Relaxed structures: P3121 IrGe4(0001) on Pm-3m YMg(111)

3 cells of IrGe4(0001) on 4 of YMg(111), with [01-10] along [10-1]; the film is strained by +0.1% and +0.1% in the plane and −0.1% along its normal. The learned potential PET-MAD placed the film on the substrate, for up to three pairs of terminations. DFT then relaxed up to 6 Å on each side of the interface, with the rest of the substrate held and the rest of the film rigid, and the same atoms of each slab alone.

The interface (60 Ge, 15 Ir, 24 Mg and 24 Y atoms), relaxed in r2SCAN+rVV10:
123
Lattice="10.755 0 0 -5.3775 9.3141 0 0 0 40.32" pbc="T T F"
Mg 0.002 3.099 7.407
Mg 5.379 3.099 7.407
Mg -2.687 7.756 7.407
Mg 2.691 7.756 7.407
Y 2.69 1.545 8.449
Y 8.068 1.545 8.449
Y 0.001 6.202 8.449
Y 5.379 6.202 8.449
Mg 2.691 4.65 9.202
Mg 8.068 4.65 9.202
Mg 0.002 9.307 9.202
Mg 5.38 9.307 9.202
Y 0 3.101 10.449
Y 5.377 3.101 10.449
Y -2.689 7.758 10.449
Y 2.688 7.758 10.449
Mg 2.692 1.552 11.626
Mg 8.069 1.552 11.626
Mg 0.003 6.209 11.626
Mg 5.381 6.209 11.626
Y 0 0 12.631
Y 5.377 0 12.631
Y -2.689 4.657 12.631
Y 2.689 4.657 12.631
Mg 0 3.105 13.729
Mg 5.377 3.105 13.729
Mg -2.689 7.762 13.729
Mg 2.689 7.762 13.729
Y 8.025 1.55 14.759
Y -0.029 6.258 14.84
Y 2.744 1.51 14.893
Y 5.468 6.214 14.974
Mg 2.779 4.759 16.016
Mg -0.015 9.31 15.97
Mg -2.64 4.635 16.052
Mg -5.357 9.3 16.089
Y 0.186 3.1 16.665
Y 2.668 7.851 16.829
Y 5.338 3.051 17.043
Y -2.604 7.837 17.484
Mg 8.397 1.72 17.847
Mg 0.196 5.97 18.19
Mg 5.029 6.138 18.332
Mg 2.543 1.76 18.513
Ge -0.22 3.112 19.251
Y 6.089 0.173 19.362
Y 7.668 4.391 19.416
Ge 2.623 7.025 19.537
Y 4.879 9.276 19.822
Ge 4.721 3.695 19.855
Ge -1.591 6.872 20.1
Ge -3.215 8.92 20.548
Y 2.01 4.332 20.683
Ge 8.001 1.65 20.768
Ir 4.435 6.112 21.177
Ir -0.961 8.931 21.428
Ir -0.885 2.993 21.55
Ge 0.667 6.995 21.456
Ge 3.551 1.938 21.615
Ge -2.142 5.057 21.93
Ge 3.035 8.09 21.887
Ge 6.138 4.599 22.249
Ge 0.901 1.478 22.389
Ge 6.16 7.415 22.487
Ge 6.226 0.967 22.555
Ge 0.518 4.326 23.064
Ge 3.543 5.269 23.39
Ge 8.997 2.118 23.66
Ge -1.702 8.318 23.672
Ir 2.53 2.989 23.818
Ir -2.926 6.109 23.972
Ir 2.569 9.185 24.025
Ge 5.107 2.848 24.095
Ge 5.079 8.992 24.237
Ge -0.569 5.867 24.548
Ge 5.721 5.333 25.145
Ge 0.452 8.396 25.106
Ge 2.88 0.844 25.218
Ge 0.428 2.178 25.162
Ge 2.875 6.994 25.2
Ge 8.204 3.915 25.25
Ge 7.585 1.062 26.117
Ge 2.207 4.167 26.117
Ge -3.17 7.271 26.117
Ir 0.8 0.047 26.514
Ir 6.177 3.151 26.514
Ir 0.8 6.256 26.514
Ge 4.775 1.064 26.909
Ge -0.602 4.169 26.909
Ge 4.775 7.274 26.909
Ge 9.496 0.811 27.803
Ge 1.231 2.25 27.818
Ge 4.119 3.916 27.803
Ge 6.608 5.354 27.818
Ge -1.259 7.021 27.803
Ge 1.231 8.459 27.818
Ge 7.35 2.78 28.749
Ge 1.972 5.885 28.749
Ge -3.405 8.989 28.749
Ir -0.905 2.967 29.088
Ir 4.473 6.072 29.088
Ir -0.905 9.176 29.088
Ge 3.453 2.126 29.512
Ge -1.925 5.231 29.512
Ge 3.453 8.335 29.512
Ge 0.785 1.407 30.38
Ge 6.162 4.512 30.38
Ge 0.785 7.617 30.38
Ge 6.164 1.261 30.453
Ge 0.787 4.366 30.453
Ge 6.164 7.471 30.453
Ge 9.141 1.972 31.405
Ge 3.764 5.077 31.405
Ge -1.614 8.182 31.405
Ir 2.461 2.928 31.564
Ir -2.917 6.032 31.564
Ir 2.461 9.137 31.564
Ge 4.86 2.681 32.198
Ge -0.518 5.786 32.198
Ge 4.86 8.89 32.198
Ge 0.694 1.831 32.922
Ge 6.072 4.935 32.922
Ge 0.694 8.04 32.922

The strained slab of P3121 IrGe4(0001) alone (60 Ge and 15 Ir atoms), relaxed in r2SCAN+rVV10:
75
Lattice="10.755 0 0 -5.3775 9.3141 0 0 0 25.6" pbc="T T F"
Ge -0.421 0.84 6.504
Ge 4.957 3.945 6.504
Ge -0.421 7.049 6.504
Ge 7.356 2.916 7.137
Ge 1.979 6.021 7.137
Ge -3.399 9.125 7.137
Ir -0.974 2.962 7.639
Ir 4.404 6.067 7.639
Ir -0.974 9.172 7.639
Ge 3.698 2.188 7.966
Ge -1.68 5.293 7.966
Ge 3.697 8.398 7.966
Ge 6.231 1.273 8.682
Ge 0.886 1.61 8.712
Ge 0.854 4.377 8.682
Ge 6.263 4.715 8.712
Ge 6.231 7.482 8.682
Ge 0.886 7.82 8.712
Ge 8.945 2.189 9.751
Ge 3.567 5.293 9.751
Ge -1.81 8.398 9.751
Ir 2.518 3.031 10.084
Ir -2.86 6.135 10.084
Ir 2.517 9.24 10.084
Ge 5.059 2.921 10.43
Ge -0.319 6.026 10.43
Ge 5.059 9.131 10.43
Ge 2.883 0.896 11.417
Ge 0.402 2.292 11.366
Ge 8.261 4.001 11.417
Ge 5.779 5.397 11.366
Ge 2.883 7.105 11.417
Ge 0.402 8.501 11.366
Ge 7.607 1.115 12.288
Ge 2.23 4.22 12.288
Ge -3.148 7.324 12.288
Ir 0.822 0.1 12.684
Ir 6.2 3.204 12.684
Ir 0.822 6.309 12.684
Ge 4.798 1.117 13.08
Ge -0.58 4.222 13.08
Ge 4.798 7.327 13.08
Ge 9.519 0.864 13.974
Ge 1.253 2.303 13.989
Ge 4.141 3.969 13.974
Ge 6.631 5.407 13.989
Ge -1.236 7.074 13.974
Ge 1.253 8.512 13.989
Ge 7.372 2.833 14.919
Ge 1.995 5.937 14.919
Ge -3.383 9.042 14.919
Ir -0.882 3.02 15.258
Ir 4.495 6.125 15.258
Ir -0.882 9.229 15.258
Ge 3.475 2.179 15.683
Ge -1.902 5.284 15.683
Ge 3.475 8.388 15.683
Ge 6.187 1.314 16.623
Ge 0.807 1.46 16.551
Ge 0.809 4.419 16.623
Ge 6.185 4.565 16.551
Ge 6.187 7.524 16.623
Ge 0.807 7.669 16.551
Ge 9.163 2.025 17.575
Ge 3.786 5.13 17.575
Ge -1.592 8.235 17.575
Ir 2.483 2.981 17.734
Ir -2.894 6.085 17.734
Ir 2.483 9.19 17.734
Ge 4.882 2.734 18.368
Ge -0.496 5.839 18.368
Ge 4.882 8.943 18.368
Ge 0.717 1.883 19.092
Ge 6.094 4.988 19.092
Ge 0.717 8.093 19.092

The interface (60 Ge, 15 Ir, 24 Mg and 24 Y atoms), relaxed in r2SCAN+rVV10:
123
Lattice="10.755 0 0 -5.3775 9.3141 0 0 0 38.4" pbc="T T F"
Mg 0.002 3.099 6.733
Mg 5.379 3.099 6.733
Mg -2.687 7.756 6.733
Mg 2.691 7.756 6.733
Y 2.69 1.545 7.775
Y 8.068 1.545 7.775
Y 0.001 6.202 7.775
Y 5.379 6.202 7.775
Mg 2.691 4.65 8.528
Mg 8.068 4.65 8.528
Mg 0.002 9.307 8.528
Mg 5.38 9.307 8.528
Y 0 3.101 9.775
Y 5.377 3.101 9.775
Y -2.689 7.758 9.775
Y 2.688 7.758 9.775
Mg 2.692 1.552 10.952
Mg 8.069 1.552 10.952
Mg 0.003 6.209 10.952
Mg 5.381 6.209 10.952
Y 0 0 11.957
Y 5.377 0 11.957
Y -2.689 4.657 11.957
Y 2.689 4.657 11.957
Mg 0 3.105 13.055
Mg 5.377 3.105 13.055
Mg -2.689 7.762 13.055
Mg 2.689 7.762 13.055
Y 2.661 1.539 14.048
Y 0.018 6.213 14.212
Y 5.329 6.246 14.181
Y 8.1 1.528 14.258
Mg 2.62 4.597 15.153
Mg 0.043 0.059 15.432
Mg -2.697 4.685 15.377
Mg 0.021 9.312 15.407
Y 5.361 3.13 16.102
Y -2.675 7.762 16.162
Y 2.801 7.743 16.57
Y -0.151 3.151 16.699
Mg 2.68 1.632 17.094
Mg 5.608 6.08 17.439
Mg 7.629 1.453 17.641
Mg -0.117 6.392 17.556
Y 2.739 4.602 18.303
Ge 5.098 3.031 18.75
Ge -2.493 7.051 18.809
Y -4.787 9.057 18.976
Y 4.545 0.25 19.165
Y 7.774 4.258 19.249
Ge -0.043 4.342 19.38
Ge 3.899 6.984 19.453
Ge 1.933 8.568 19.503
Ge 1.861 2.194 19.761
Ge 8.018 1.681 20.438
Ir 3.966 2.884 20.985
Ge 2.719 5.04 21.01
Ir -1.259 5.984 20.992
Ge -2.692 8.047 21.017
Ir 3.966 8.974 21.07
Ge 5.595 4.872 21.323
Ge -0.079 1.763 21.391
Ge 0.221 7.964 21.433
Ge -1.798 3.766 22.122
Ge 3.752 0.692 22.186
Ge 6.126 2.077 22.163
Ge 0.651 5.233 22.426
Ge 3.663 6.855 22.388
Ge -4.74 8.284 22.372
Ge 8.219 0.149 23.235
Ge 2.859 3.192 23.226
Ge -2.497 6.311 23.203
Ir 0.341 3.004 23.567
Ir 5.764 6.109 23.603
Ir 0.379 9.245 23.605
Ge 1.505 0.767 23.941
Ge 6.895 3.848 23.915
Ge 1.471 7.003 24.033
Ge 4.043 1.421 24.885
Ge 9.443 1.613 24.894
Ge -1.334 4.526 24.885
Ge 4.066 4.718 24.894
Ge 4.043 7.63 24.885
Ge -1.312 7.822 24.894
Ge 6.657 0.755 25.787
Ge 1.279 3.86 25.787
Ge 6.657 6.964 25.787
Ir 7.767 3.016 26.188
Ir 2.389 6.121 26.188
Ir -2.988 9.226 26.188
Ge 10.629 0.076 26.575
Ge 5.252 3.18 26.575
Ge -0.126 6.285 26.575
Ge 2.031 2.079 27.468
Ge 7.409 5.184 27.468
Ge 2.031 8.289 27.468
Ge 4.471 0.645 27.565
Ge -0.906 3.75 27.565
Ge 4.471 6.855 27.565
Ge 8.073 1.88 28.441
Ge 2.695 4.985 28.441
Ge -2.682 8.09 28.441
Ir 4.067 2.854 28.746
Ir -1.311 5.958 28.746
Ir 4.067 9.063 28.746
Ge 0.129 1.792 29.109
Ge 5.506 4.897 29.109
Ge 0.129 8.002 29.109
Ge 6.106 2.083 30.043
Ge 0.729 5.187 30.043
Ge -4.649 8.292 30.043
Ge 3.6 0.598 30.396
Ge -1.777 3.702 30.396
Ge 3.6 6.807 30.396
Ge 2.824 3.073 30.882
Ge -2.554 6.178 30.882
Ge 2.824 9.283 30.882
Ir 0.434 3.001 31.136
Ir 5.812 6.106 31.136
Ir 0.434 9.21 31.136
Ge 1.319 0.803 31.703
Ge 6.697 3.908 31.703
Ge 1.319 7.013 31.703

The strained slab of P3121 IrGe4(0001) alone (60 Ge and 15 Ir atoms), relaxed in r2SCAN+rVV10:
75
Lattice="10.755 0 0 -5.3775 9.3141 0 0 0 25.6" pbc="T T F"
Ge 3.546 7.171 6.652
Ge 5.941 1.968 6.795
Ge 1.597 8.81 6.899
Ge 0.199 4.319 7.082
Ge 7.545 4.832 7.145
Ge 2.439 1.245 7.234
Ge 2.711 4.777 7.667
Ge -2.769 7.942 7.797
Ge 8.146 1.836 8.034
Ir 4.099 2.781 8.287
Ir -1.319 5.884 8.316
Ir 3.917 9.02 8.309
Ge 0.171 1.875 8.378
Ge 0.04 7.954 8.633
Ge 5.492 4.817 8.657
Ge 3.607 6.738 9.408
Ge 3.624 0.511 9.47
Ge -1.751 3.734 9.517
Ge -4.731 8.251 9.46
Ge 0.768 5.149 9.593
Ge 6.072 2.022 9.652
Ge 2.86 3.169 10.414
Ge -2.588 6.402 10.381
Ge 8.196 0.083 10.46
Ir 0.359 2.962 10.816
Ir 5.69 6.105 10.84
Ir 0.318 9.181 10.858
Ge 1.482 0.72 11.138
Ge 6.876 3.894 11.187
Ge 1.5 6.961 11.169
Ge 4.009 1.4 12.109
Ge 9.409 1.592 12.118
Ge -1.369 4.504 12.109
Ge 4.031 4.696 12.118
Ge 4.009 7.609 12.109
Ge -1.346 7.801 12.118
Ge 6.622 0.734 13.011
Ge 1.245 3.838 13.011
Ge 6.622 6.943 13.011
Ir 7.732 2.995 13.412
Ir 2.355 6.099 13.412
Ir -3.023 9.204 13.412
Ge 10.595 0.054 13.798
Ge 5.217 3.159 13.798
Ge -0.16 6.264 13.798
Ge 1.997 2.058 14.692
Ge 7.375 5.163 14.692
Ge 1.997 8.267 14.692
Ge 4.437 0.624 14.789
Ge -0.941 3.729 14.789
Ge 4.437 6.833 14.789
Ge 8.038 1.859 15.665
Ge 2.661 4.964 15.665
Ge -2.717 8.069 15.665
Ir 4.032 2.833 15.969
Ir -1.345 5.937 15.969
Ir 4.032 9.042 15.969
Ge 0.094 1.771 16.333
Ge 5.472 4.876 16.333
Ge 0.094 7.981 16.333
Ge 6.072 2.061 17.267
Ge 0.694 5.166 17.267
Ge -4.683 8.271 17.267
Ge 3.566 0.576 17.62
Ge -1.812 3.681 17.62
Ge 3.566 6.786 17.62
Ge 2.789 3.052 18.106
Ge -2.588 6.157 18.106
Ge 2.789 9.261 18.106
Ir 0.4 2.98 18.36
Ir 5.778 6.084 18.36
Ir 0.4 9.189 18.36
Ge 1.285 0.782 18.927
Ge 6.662 3.887 18.927
Ge 1.285 6.992 18.927

The interface (60 Ge, 15 Ir, 24 Mg and 24 Y atoms), relaxed in r2SCAN+rVV10:
123
Lattice="10.755 0 0 -5.3775 9.3141 0 0 0 38.4" pbc="T T F"
Mg 0.002 3.099 6.695
Mg 5.379 3.099 6.695
Mg -2.687 7.756 6.695
Mg 2.691 7.756 6.695
Y 2.69 1.545 7.737
Y 8.068 1.545 7.737
Y 0.001 6.202 7.737
Y 5.379 6.202 7.737
Mg 2.691 4.65 8.491
Mg 8.068 4.65 8.491
Mg 0.002 9.307 8.491
Mg 5.38 9.307 8.491
Y 0 3.101 9.738
Y 5.377 3.101 9.738
Y -2.689 7.758 9.738
Y 2.688 7.758 9.738
Mg 2.692 1.552 10.914
Mg 8.069 1.552 10.914
Mg 0.003 6.209 10.914
Mg 5.381 6.209 10.914
Y 0 0 11.919
Y 5.377 0 11.919
Y -2.689 4.657 11.919
Y 2.689 4.657 11.919
Mg 0 3.105 13.017
Mg 5.377 3.105 13.017
Mg -2.689 7.762 13.017
Mg 2.689 7.762 13.017
Y 8.123 1.546 14.116
Y 2.676 1.551 14.145
Y 5.363 6.24 14.198
Y 0.015 6.243 14.264
Mg 5.435 0.091 14.912
Mg -2.599 4.617 15.151
Mg 10.726 0.012 15.429
Mg 2.611 4.589 15.396
Y 5.428 3.32 16.174
Y 2.644 7.705 16.271
Y -2.621 7.758 16.299
Y -0.016 3.07 16.787
Mg 7.892 1.637 17.24
Mg 2.756 1.882 17.427
Mg 5.458 6.325 17.608
Mg 0.259 6.207 17.774
Y 5.259 0.076 17.861
Y -2.545 4.786 18.4
Ge -3.379 9.083 18.794
Ge 5.356 2.63 18.883
Y 2.964 4.594 18.988
Y 4.449 8.982 19.134
Ge -1.35 2.343 19.32
Ge -1.581 7.398 19.425
Ir 1.042 1.905 19.702
Ge 0.08 4.302 20
Ir 0.878 7.961 20.005
Ir 6.098 4.589 20.052
Ge 4.844 6.53 20.361
Ge 4.965 0.665 20.604
Ge 2.449 6.391 21.15
Ge 7.97 3.265 21.171
Ge -2.896 6.155 21.2
Ge 2.49 9.242 21.327
Ge 2.5 2.638 21.471
Ge 0.168 0.846 21.916
Ge -0.056 7.053 22.119
Ge 5.276 3.921 22.236
Ir -1.071 4.79 22.413
Ir 4.294 7.901 22.434
Ir 4.382 1.666 22.687
Ge 6.856 1.542 22.879
Ge 1.424 4.461 22.866
Ge -4.015 7.703 22.874
Ge 2.198 0.843 23.655
Ge -0.683 2.553 23.682
Ge 2.185 7.083 23.74
Ge 7.611 4.031 23.776
Ge 4.653 5.752 23.815
Ge -0.713 8.798 23.827
Ge -1.337 5.973 24.653
Ge 4.037 9.088 24.656
Ge 4.011 2.864 24.797
Ir 7.983 1.812 25.073
Ir 2.606 4.917 25.073
Ir -2.771 8.021 25.073
Ge 1.204 2.829 25.468
Ge 6.581 5.934 25.468
Ge 1.204 9.039 25.468
Ge 3.066 0.941 26.363
Ge 5.932 2.569 26.372
Ge -2.312 4.045 26.363
Ge 0.554 5.674 26.372
Ge 3.066 7.15 26.363
Ge -4.823 8.779 26.372
Ge 9.143 1.486 27.314
Ge 3.765 4.591 27.314
Ge -1.613 7.695 27.314
Ir 0.919 1.621 27.645
Ir 6.296 4.726 27.645
Ir 0.919 7.83 27.645
Ge 5.273 0.772 28.049
Ge -0.104 3.877 28.049
Ge 5.273 6.982 28.049
Ge 2.588 0.173 28.98
Ge 2.613 3.041 29.033
Ge 7.965 3.278 28.98
Ge -2.764 6.146 29.033
Ge 2.588 6.383 28.98
Ge 2.613 9.251 29.033
Ge -0.017 0.681 29.858
Ge 5.361 3.786 29.858
Ge -0.017 6.891 29.858
Ir 4.321 1.553 30.128
Ir -1.056 4.657 30.128
Ir 4.321 7.762 30.128
Ge 6.772 1.43 30.771
Ge 1.395 4.535 30.771
Ge -3.983 7.639 30.771
Ge 2.682 0.482 31.721
Ge -0.146 2.587 31.661
Ge 8.06 3.587 31.721
Ge 5.231 5.691 31.661
Ge 2.682 6.691 31.721
Ge -0.146 8.796 31.661

The strained slab of P3121 IrGe4(0001) alone (60 Ge and 15 Ir atoms), relaxed in r2SCAN+rVV10:
75
Lattice="10.755 0 0 -5.3775 9.3141 0 0 0 25.6" pbc="T T F"
Ge 2.405 0.204 6.514
Ge -1.549 7.534 6.606
Ge 9.208 1.429 6.876
Ge 4.562 2.997 7.116
Ir 0.804 1.737 7.209
Ir 0.755 7.914 7.399
Ir 6.247 4.755 7.469
Ge -0.27 3.839 7.617
Ge 4.694 0.514 7.767
Ge 4.883 6.619 7.766
Ge 2.45 6.358 8.213
Ge 8.013 3.282 8.301
Ge -2.771 6.258 8.465
Ge 2.528 9.205 8.487
Ge 2.505 2.858 8.562
Ge 0.157 0.789 9.33
Ge -0.087 7.07 9.458
Ge 5.434 4.034 9.619
Ir 4.416 1.782 9.845
Ir -1.062 4.804 9.76
Ir 4.293 7.926 9.755
Ge 6.899 1.525 10.082
Ge 1.468 4.62 10.081
Ge -3.971 7.73 10.138
Ge 2.259 0.911 10.865
Ge -0.662 2.589 11.011
Ge 7.625 4.003 10.989
Ge 2.186 7.144 10.965
Ge 4.653 5.831 11.122
Ge -0.717 8.907 11.071
Ge 4.01 2.911 12.021
Ge -1.374 5.997 11.982
Ge 4.028 9.137 11.958
Ir 7.988 1.874 12.338
Ir 2.61 4.979 12.338
Ir -2.767 8.083 12.338
Ge 1.208 2.892 12.733
Ge 6.586 5.996 12.733
Ge 1.208 9.101 12.733
Ge 3.07 1.003 13.628
Ge 5.936 2.631 13.637
Ge -2.308 4.107 13.628
Ge 0.559 5.736 13.637
Ge 3.07 7.212 13.628
Ge -4.819 8.841 13.637
Ge 9.147 1.548 14.579
Ge 3.769 4.653 14.579
Ge -1.608 7.757 14.579
Ir 0.923 1.683 14.91
Ir 6.3 4.788 14.91
Ir 0.923 7.893 14.91
Ge 5.277 0.834 15.314
Ge -0.1 3.939 15.314
Ge 5.277 7.044 15.314
Ge 2.592 0.235 16.245
Ge 7.97 3.34 16.245
Ge 2.592 6.445 16.245
Ge 2.617 3.103 16.298
Ge -2.76 6.208 16.298
Ge 2.617 9.313 16.298
Ge -0.013 0.743 17.123
Ge 5.365 3.848 17.123
Ge -0.013 6.953 17.123
Ir 4.326 1.615 17.393
Ir -1.052 4.72 17.393
Ir 4.326 7.824 17.393
Ge 6.777 1.492 18.036
Ge 1.399 4.597 18.036
Ge -3.978 7.702 18.036
Ge -0.142 2.649 18.926
Ge 5.236 5.753 18.926
Ge -0.142 8.858 18.926
Ge 2.687 0.544 18.986
Ge 8.064 3.649 18.986
Ge 2.687 6.753 18.986
